Relaxed structures from a DFT study of AlClF adsorbed on Al-terminated Al3Ti(110)

They can include metastable forms and reference structures, such as a clean host or a free molecule. Learned potentials proposed many of the starting structures, and made any amorphous part.

A slab (Al67ClFTi18), relaxed in rev-vdW-DF2 with the first 48 atoms held:
87
Lattice="10.842 0 0 -2.7105 12.9145 0 0 0 25" pbc="T T F"
Al 1.355 2.152 6
Al 4.066 2.152 6
Al 6.776 2.152 6
Al 9.487 2.152 6
Al -1.355 6.457 6
Al 1.355 6.457 6
Al 4.066 6.457 6
Al 6.776 6.457 6
Al -1.355 10.762 6
Al 1.355 10.762 6
Al 4.066 10.762 6
Al 6.776 10.762 6
Al 0 0 7.355
Ti 2.711 0 7.355
Al 5.421 0 7.355
Ti 8.132 0 7.355
Ti 0 4.305 7.355
Al 2.71 4.305 7.355
Ti 5.421 4.305 7.355
Al 8.132 4.305 7.355
Al 0 8.61 7.355
Ti 2.711 8.61 7.355
Al 5.421 8.61 7.355
Ti 8.131 8.61 7.355
Al 1.355 2.152 8.71
Al 4.066 2.152 8.71
Al 6.776 2.152 8.71
Al 9.487 2.152 8.71
Al -1.355 6.457 8.71
Al 1.355 6.457 8.71
Al 4.066 6.457 8.71
Al 6.776 6.457 8.71
Al -1.355 10.762 8.71
Al 1.355 10.762 8.71
Al 4.066 10.762 8.71
Al 6.776 10.762 8.71
Ti 0 0 10.066
Al 2.711 0 10.066
Ti 5.421 0 10.066
Al 8.132 0 10.066
Al 0 4.305 10.066
Ti 2.71 4.305 10.066
Al 5.421 4.305 10.066
Ti 8.132 4.305 10.066
Ti 0 8.61 10.066
Al 2.711 8.61 10.066
Ti 5.421 8.61 10.066
Al 8.131 8.61 10.066
Al 9.483 2.15 11.408
Al 1.349 2.151 11.408
Al 4.062 2.156 11.408
Al 6.774 2.161 11.387
Al -1.354 6.456 11.408
Al 1.357 6.454 11.408
Al 4.066 6.457 11.407
Al 6.777 6.459 11.411
Al -1.356 10.758 11.39
Al 1.355 10.76 11.405
Al 4.062 10.766 11.387
Al 6.771 10.761 11.426
Ti 8.113 0.002 12.793
Ti -0.003 4.298 12.789
Ti 5.415 4.309 12.785
Ti 2.715 8.61 12.779
Ti 8.143 8.614 12.789
Ti -0.007 12.913 12.78
Al 5.39 0.016 12.915
Al 8.135 12.871 12.919
Al 2.704 4.306 12.971
Al 8.126 4.301 12.981
Al 0.012 8.595 12.958
Al 5.433 8.633 12.99
Al 6.727 2.177 14.025
Al 9.501 2.153 14.045
Al -1.306 10.744 14.031
Al 4.023 10.755 14
Al 1.35 2.138 14.061
Al 4.045 2.149 14.065
Al 1.357 6.457 14.064
Al 4.071 6.459 14.058
Al 6.781 6.464 14.065
Al 9.484 6.458 14.062
Al 1.358 10.766 14.059
Al 6.862 10.698 14.166
Al 5.509 12.785 15.407
F 6.649 11.43 15.925
Cl 7.413 0.604 17.244

A slab (Al67ClFTi18), relaxed in rev-vdW-DF2 with the first 48 atoms held:
87
Lattice="10.842 0 0 -2.7105 12.9145 0 0 0 25" pbc="T T F"
Al 1.355 2.152 6
Al 4.066 2.152 6
Al 6.776 2.152 6
Al 9.487 2.152 6
Al -1.355 6.457 6
Al 1.355 6.457 6
Al 4.066 6.457 6
Al 6.776 6.457 6
Al -1.355 10.762 6
Al 1.355 10.762 6
Al 4.066 10.762 6
Al 6.776 10.762 6
Al 0 0 7.355
Ti 2.711 0 7.355
Al 5.421 0 7.355
Ti 8.132 0 7.355
Ti 0 4.305 7.355
Al 2.71 4.305 7.355
Ti 5.421 4.305 7.355
Al 8.132 4.305 7.355
Al 0 8.61 7.355
Ti 2.711 8.61 7.355
Al 5.421 8.61 7.355
Ti 8.131 8.61 7.355
Al 1.355 2.152 8.71
Al 4.066 2.152 8.71
Al 6.776 2.152 8.71
Al 9.487 2.152 8.71
Al -1.355 6.457 8.71
Al 1.355 6.457 8.71
Al 4.066 6.457 8.71
Al 6.776 6.457 8.71
Al -1.355 10.762 8.71
Al 1.355 10.762 8.71
Al 4.066 10.762 8.71
Al 6.776 10.762 8.71
Ti 0 0 10.066
Al 2.711 0 10.066
Ti 5.421 0 10.066
Al 8.132 0 10.066
Al 0 4.305 10.066
Ti 2.71 4.305 10.066
Al 5.421 4.305 10.066
Ti 8.132 4.305 10.066
Ti 0 8.61 10.066
Al 2.711 8.61 10.066
Ti 5.421 8.61 10.066
Al 8.131 8.61 10.066
Al 9.489 2.15 11.408
Al 1.355 2.153 11.407
Al 4.067 2.154 11.411
Al 6.778 2.152 11.408
Al -1.354 6.456 11.407
Al 1.352 6.461 11.389
Al 4.062 6.455 11.412
Al 6.777 6.456 11.387
Al -1.358 10.764 11.408
Al 1.354 10.769 11.385
Al 4.063 10.759 11.41
Al 6.77 10.76 11.409
Ti 2.704 0.007 12.784
Ti 0.003 4.304 12.778
Ti 5.433 4.31 12.78
Ti 2.695 8.605 12.807
Ti 8.126 8.608 12.781
Ti 5.418 12.909 12.788
Al -0.028 8.627 12.921
Al 5.424 8.571 12.932
Al 5.417 0.001 12.978
Al 10.835 0.002 12.97
Al 2.722 4.325 12.984
Al 8.142 4.291 12.958
Al 1.314 6.438 14.005
Al 6.817 6.442 14.026
Al 1.3 10.804 14.018
Al 4.081 10.765 14.046
Al 1.359 2.155 14.058
Al 4.07 2.163 14.065
Al 6.771 2.157 14.062
Al 9.487 2.153 14.064
Al -1.356 6.461 14.061
Al -1.379 10.761 14.065
Al 6.77 10.75 14.063
Al 4.129 6.41 14.15
Al 2.661 8.553 15.43
Cl 4.007 7.021 16.515
F 1.832 9.274 16.705

A slab (Al67ClFTi18), relaxed in rev-vdW-DF2 with the first 48 atoms held:
87
Lattice="10.842 0 0 -2.7105 12.9145 0 0 0 25" pbc="T T F"
Al 1.355 2.152 6
Al 4.066 2.152 6
Al 6.776 2.152 6
Al 9.487 2.152 6
Al -1.355 6.457 6
Al 1.355 6.457 6
Al 4.066 6.457 6
Al 6.776 6.457 6
Al -1.355 10.762 6
Al 1.355 10.762 6
Al 4.066 10.762 6
Al 6.776 10.762 6
Al 0 0 7.355
Ti 2.711 0 7.355
Al 5.421 0 7.355
Ti 8.132 0 7.355
Ti 0 4.305 7.355
Al 2.71 4.305 7.355
Ti 5.421 4.305 7.355
Al 8.132 4.305 7.355
Al 0 8.61 7.355
Ti 2.711 8.61 7.355
Al 5.421 8.61 7.355
Ti 8.131 8.61 7.355
Al 1.355 2.152 8.71
Al 4.066 2.152 8.71
Al 6.776 2.152 8.71
Al 9.487 2.152 8.71
Al -1.355 6.457 8.71
Al 1.355 6.457 8.71
Al 4.066 6.457 8.71
Al 6.776 6.457 8.71
Al -1.355 10.762 8.71
Al 1.355 10.762 8.71
Al 4.066 10.762 8.71
Al 6.776 10.762 8.71
Ti 0 0 10.066
Al 2.711 0 10.066
Ti 5.421 0 10.066
Al 8.132 0 10.066
Al 0 4.305 10.066
Ti 2.71 4.305 10.066
Al 5.421 4.305 10.066
Ti 8.132 4.305 10.066
Ti 0 8.61 10.066
Al 2.711 8.61 10.066
Ti 5.421 8.61 10.066
Al 8.131 8.61 10.066
Al 1.349 2.151 11.41
Al 4.063 2.155 11.408
Al 6.775 2.16 11.384
Al 9.483 2.15 11.411
Al -1.354 6.457 11.408
Al 1.357 6.455 11.408
Al 4.065 6.458 11.406
Al 6.777 6.46 11.411
Al -1.355 10.761 11.386
Al 1.356 10.761 11.408
Al 4.062 10.767 11.389
Al 6.772 10.761 11.413
Ti -0.003 4.3 12.789
Ti 5.413 4.313 12.783
Ti 2.713 8.61 12.778
Ti 8.142 8.616 12.78
Ti -0.006 12.913 12.781
Ti 5.405 12.912 12.808
Al 5.393 0.017 12.923
Al 8.133 12.876 12.932
Al 2.704 4.307 12.97
Al 8.127 4.307 12.978
Al 0.009 8.596 12.958
Al 5.432 8.631 12.984
Al 6.72 2.197 14.015
Al 9.502 2.156 14.046
Al -1.316 10.747 14.026
Al 4.022 10.744 14.005
Al 1.349 2.14 14.064
Al 4.042 2.15 14.066
Al 1.355 6.458 14.064
Al 4.069 6.46 14.058
Al 6.78 6.468 14.065
Al 9.481 6.463 14.062
Al 1.353 10.767 14.061
Al 6.837 10.718 14.153
Al 5.371 12.866 15.431
Cl 6.718 11.325 16.511
F 7.271 0.669 16.72
